Relaxed crystal structures

MnReF6 (R-3), relaxed in r2SCAN+U:
{"group": "R-3", "cell": {"a": 5.232, "c": 14.343}, "sites": [["Re", "3a", 0, 0, 0], ["Mn", "3b", 0, 0, 0.5], ["F", "18f", 0.2867, 0.3191, 0.08]]}

Mn2FeRe2F15 (R3c), relaxed in r2SCAN+U:
{"group": "R3c", "cell": {"a": 5.167, "c": 70.797}, "sites": [["Fe", "6a", 0, 0, 0.0015], ["Mn", "6a", 0, 0, 0.6987], ["Re", "6a", 0, 0, 0.3996], ["Mn", "6a", 0, 0, 0.0996], ["Re", "6a", 0, 0, 0.801], ["F", "18b", 0.7075, 0.6752, 0.0151], ["F", "18b", 0.627, 0.9877, 0.0503], ["F", "18b", 0.0401, 0.3497, 0.0828], ["F", "18b", 0.9507, 0.6568, 0.1183], ["F", "18b", 0.3784, -0.0049, 0.1499]]}

MnReF6 (P2/c), relaxed in r2SCAN+U:
{"group": "P2/c", "cell": {"a": 5.664, "b": 5.191, "c": 15.626, "beta": 104.55}, "sites": [["Re", "4g", 0.6268, 0.7479, 0.876], ["Mn", "4g", 0.1219, 0.2429, 0.8718], ["F", "2f", 0.5, 0.1255, 0.25], ["F", "2e", 0, 0.8948, 0.25], ["F", "4g", 0.8284, 0.055, 0.9093], ["F", "4g", 0.4214, 0.4436, 0.8423], ["F", "4g", 0.8988, 0.5772, 0.8434], ["F", "4g", 0.3563, 0.9203, 0.9091], ["F", "4g", 0.7461, 0.6213, 0.9955]]}

MnTcF6 (P2/c), relaxed in r2SCAN+U:
{"group": "P2/c", "cell": {"a": 5.624, "b": 5.18, "c": 15.576, "beta": 104.87}, "sites": [["Tc", "4g", 0.6266, 0.7488, 0.8758], ["Mn", "4g", 0.1224, 0.2445, 0.8724], ["F", "2f", 0.5, 0.1232, 0.25], ["F", "2e", 0, 0.8915, 0.25], ["F", "4g", 0.8275, 0.0543, 0.9087], ["F", "4g", 0.4213, 0.4464, 0.8425], ["F", "4g", 0.8971, 0.5785, 0.8433], ["F", "4g", 0.3577, 0.9211, 0.9087], ["F", "4g", 0.7455, 0.6211, 0.9947]]}

MnTcF6 (P2/c), relaxed in r2SCAN:
{"group": "P2/c", "cell": {"a": 5.597, "b": 5.161, "c": 15.534, "beta": 104.89}, "sites": [["Tc", "4g", 0.6268, 0.7497, 0.8762], ["Mn", "4g", 0.1224, 0.2456, 0.8724], ["F", "2f", 0.5, 0.1221, 0.25], ["F", "2e", 0, 0.8873, 0.25], ["F", "4g", 0.8297, 0.0564, 0.9089], ["F", "4g", 0.4195, 0.4463, 0.8425], ["F", "4g", 0.8989, 0.578, 0.8437], ["F", "4g", 0.356, 0.9239, 0.9087], ["F", "4g", 0.7461, 0.6213, 0.9956]]}

Mn2Fe2OsF15 (R-3c), relaxed in r2SCAN+U:
{"group": "R-3c", "cell": {"a": 5.192, "c": 68.757}, "sites": [["Os", "6b", 0, 0, 0], ["Mn", "12c", 0, 0, 0.7042], ["Fe", "12c", 0, 0, 0.4009], ["F", "36f", 0.7233, 0.6782, 0.0156], ["F", "36f", 0.6193, 0.9738, 0.0507], ["F", "18e", 0.6171, 0, 0.25]]}

MnTcF6 (Pmn21), relaxed in r2SCAN+U:
{"group": "Pmn2_1", "cell": {"a": 15.339, "b": 5.301, "c": 5.616}, "sites": [["Tc", "4b", 0.1258, 0.7481, 0], ["Mn", "4b", 0.1223, 0.2444, 0.498], ["F", "2a", 0, 0.8568, -0.0258], ["F", "2a", 0, 0.1262, 0.4722], ["F", "4b", 0.1537, 0.0485, 0.1802], ["F", "4b", 0.0977, 0.4506, 0.8157], ["F", "4b", 0.0985, 0.5726, 0.2924], ["F", "4b", 0.1535, 0.9262, 0.7093], ["F", "4b", 0.2448, 0.6397, 0.0248]]}

Mn2MoTc2F15 (Cc), relaxed in r2SCAN+U:
{"group": "Cc", "cell": {"a": 17.807, "b": 5.19, "c": 14.302, "beta": 123.02}, "sites": [["Mo", "4a", 0.001, -0.001, 0.0024], ["Mn", "4a", 0.898, 0.506, 0.0939], ["Tc", "4a", 0.7998, 0.0011, 0.1984], ["Mn", "4a", 0.7022, 0.4949, 0.3017], ["Tc", "4a", 0.6002, -0.0004, 0.3986], ["F", "4a", 0.9117, 0.175, 0.0243], ["F", "4a", 0.9945, 0.6822, 0.0778], ["F", "4a", 0.1022, 0.1314, 0.1501], ["F", "4a", 0.8873, 0.8243, 0.1818], ["F", "4a", 0.8084, 0.3024, 0.1257], ["F", "4a", 0.0036, 0.3723, 0.2596], ["F", "4a", 0.7116, 0.1731, 0.2152], ["F", "4a", 0.7919, 0.6998, 0.2719], ["F", "4a", 0.8957, 0.1328, 0.3424], ["F", "4a", 0.6858, 0.8307, 0.3784], ["F", "4a", 0.6062, 0.3052, 0.3279], ["F", "4a", 0.7965, 0.3566, 0.4483], ["F", "4a", 0.5146, 0.1728, 0.4242], ["F", "4a", 0.5923, 0.692, 0.4736], ["F", "4a", 0.7005, 0.1293, 0.5493]]}

Mn2Fe2OsF15 (C2/c), relaxed in r2SCAN+U:
{"group": "C2/c", "cell": {"a": 9.823, "b": 5.138, "c": 22.325, "beta": 111.16}, "sites": [["Os", "4a", 0, 0, 0], ["Mn", "8f", 0.91, 0.517, 0.1118], ["Fe", "8f", 0.8035, 0.002, 0.2032], ["F", "8f", 0.9893, 0.17, 0.0737], ["F", "8f", 0.9181, 0.6957, 0.022], ["F", "8f", 0.1923, 0.8792, 0.0459], ["F", "8f", 0.8051, 0.828, 0.126], ["F", "8f", 0.8939, 0.2976, 0.1811], ["F", "8f", 0.1148, 0.6367, 0.1505], ["F", "8f", 0.7851, 0.1935, 0.2752], ["F", "4e", 0, 0.868, 0.25]]}

Mn3FeRe3F21 (Cc), relaxed in r2SCAN+U:
{"group": "Cc", "cell": {"a": 17.714, "b": 5.168, "c": 24.503, "beta": 136.89}, "sites": [["Fe", "4a", -0.0016, -0.0021, 0.0025], ["Mn", "4a", 0.9286, 0.5022, 0.0677], ["Re", "4a", 0.8595, -0.0015, 0.1439], ["Mn", "4a", 0.7781, 0.5034, 0.2087], ["Re", "4a", 0.716, -0.0045, 0.2866], ["Mn", "4a", 0.6485, 0.4902, 0.3613], ["Re", "4a", 0.5669, 0.0017, 0.4282], ["F", "4a", 0.9185, 0.1793, 0.0131], ["F", "4a", 0.0131, 0.6938, 0.0509], ["F", "4a", 0.1374, 0.1289, 0.0976], ["F", "4a", 0.9419, 0.8242, 0.13], ["F", "4a", 0.8463, 0.3039, 0.091], ["F", "4a", 0.0789, 0.3672, 0.1832], ["F", "4a", 0.777, 0.1691, 0.159], ["F", "4a", 0.8706, 0.6895, 0.1958], ["F", "4a", 0.996, 0.1235, 0.2473], ["F", "4a", 0.7974, 0.8268, 0.2703], ["F", "4a", 0.7025, 0.3052, 0.2338], ["F", "4a", 0.9297, 0.3758, 0.3259], ["F", "4a", 0.6335, 0.1637, 0.3016], ["F", "4a", 0.7286, 0.6871, 0.3389], ["F", "4a", 0.8581, 0.1232, 0.3921], ["F", "4a", 0.6454, 0.8221, 0.4121], ["F", "4a", 0.555, 0.3049, 0.3757], ["F", "4a", 0.7836, 0.3523, 0.4671], ["F", "4a", 0.4886, 0.1952, 0.4445], ["F", "4a", 0.576, 0.6912, 0.4798], ["F", "4a", 0.7128, 0.1236, 0.5357]]}

Mn2FeRe2F15 (Cc), relaxed in r2SCAN+U:
{"group": "Cc", "cell": {"a": 19.17, "b": 5.159, "c": 12.86, "beta": 121.23}, "sites": [["Fe", "4a", 0.0013, -0.0129, 0.0066], ["Mn", "4a", 0.8981, 0.4893, 0.0879], ["Re", "4a", 0.804, -0.0008, 0.2014], ["Mn", "4a", 0.7005, 0.5017, 0.2981], ["Re", "4a", 0.5973, 0.0045, 0.4004], ["F", "4a", 0.9688, 0.1802, 0.0973], ["F", "4a", 0.9394, 0.6948, 0.9925], ["F", "4a", 0.1001, 0.8717, 0.142], ["F", "4a", 0.8386, 0.8301, 0.1003], ["F", "4a", 0.8631, 0.31, 0.2059], ["F", "4a", 0.0015, 0.6289, 0.2566], ["F", "4a", 0.7661, 0.1677, 0.299], ["F", "4a", 0.741, 0.6922, 0.1909], ["F", "4a", 0.9037, 0.8779, 0.3463], ["F", "4a", 0.6312, 0.8258, 0.3018], ["F", "4a", 0.6586, 0.3061, 0.4043], ["F", "4a", 0.7956, 0.6468, 0.4467], ["F", "4a", 0.561, 0.194, 0.4977], ["F", "4a", 0.538, 0.6902, 0.4004], ["F", "4a", 0.7, 0.8793, 0.5521]]}

Mn2Fe2OsF15 (Cc), relaxed in r2SCAN+U:
{"group": "Cc", "cell": {"a": 9.711, "b": 5.096, "c": 22.296, "beta": 110.99}, "sites": [["Os", "4a", -0.0013, 0.0056, 0.0006], ["Mn", "4a", 0.9108, 0.5288, 0.1116], ["Fe", "4a", 0.8029, 0.0156, 0.2026], ["Mn", "4a", 0.6958, 0.5019, 0.2976], ["Fe", "4a", 0.591, 0.0082, 0.394], ["F", "4a", 0.9852, 0.1812, 0.0735], ["F", "4a", 0.9141, 0.697, 0.0221], ["F", "4a", 0.193, 0.8867, 0.0457], ["F", "4a", 0.8047, 0.8434, 0.1251], ["F", "4a", 0.8997, 0.3149, 0.1833], ["F", "4a", 0.1152, 0.6637, 0.1511], ["F", "4a", 0.79, 0.1951, 0.2785], ["F", "4a", 0.7145, 0.7137, 0.2245], ["F", "4a", -0.0009, 0.8709, 0.2516], ["F", "4a", 0.609, 0.8034, 0.3278], ["F", "4a", 0.6864, 0.3035, 0.3807], ["F", "4a", 0.8951, 0.6217, 0.355], ["F", "4a", 0.5824, 0.1784, 0.4776], ["F", "4a", 0.5146, 0.6796, 0.4269], ["F", "4a", 0.7998, 0.8747, 0.4537]]}

Mn2Fe2OsF15 (P21/c), relaxed in r2SCAN+U:
{"group": "P2_1/c", "cell": {"a": 21.564, "b": 5.536, "c": 9.285, "beta": 100.08}, "sites": [["Os", "2a", 0, 0, 0], ["Os", "2d", 0.5, 0, 0.5], ["Mn", "4e", 0.1126, 0.9885, 0.7119], ["Mn", "4e", 0.3886, 0.0097, 0.8034], ["Fe", "4e", 0.2038, 0.0032, 0.4025], ["Fe", "4e", 0.2974, -0.0059, 0.0994], ["F", "4e", 0.0699, 0.1904, 0.0852], ["F", "4e", 0.0461, 0.7089, 0.0428], ["F", "4e", 0.0258, 0.0192, 0.8148], ["F", "4e", 0.1526, 0.2108, 0.8666], ["F", "4e", 0.129, 0.6741, 0.8143], ["F", "4e", 0.1783, -0.0281, 0.5893], ["F", "4e", 0.2735, 0.2091, 0.491], ["F", "4e", 0.2487, 0.6984, 0.4429], ["F", "4e", 0.2292, 0.0273, 0.2111], ["F", "4e", 0.3513, 0.1683, 0.2524], ["F", "4e", 0.3218, 0.698, 0.1989], ["F", "4e", 0.3709, -0.0306, 0.0047], ["F", "4e", 0.4752, 0.2131, 0.8928], ["F", "4e", 0.4541, 0.6946, 0.8497], ["F", "4e", 0.4295, 0.0254, 0.596]]}
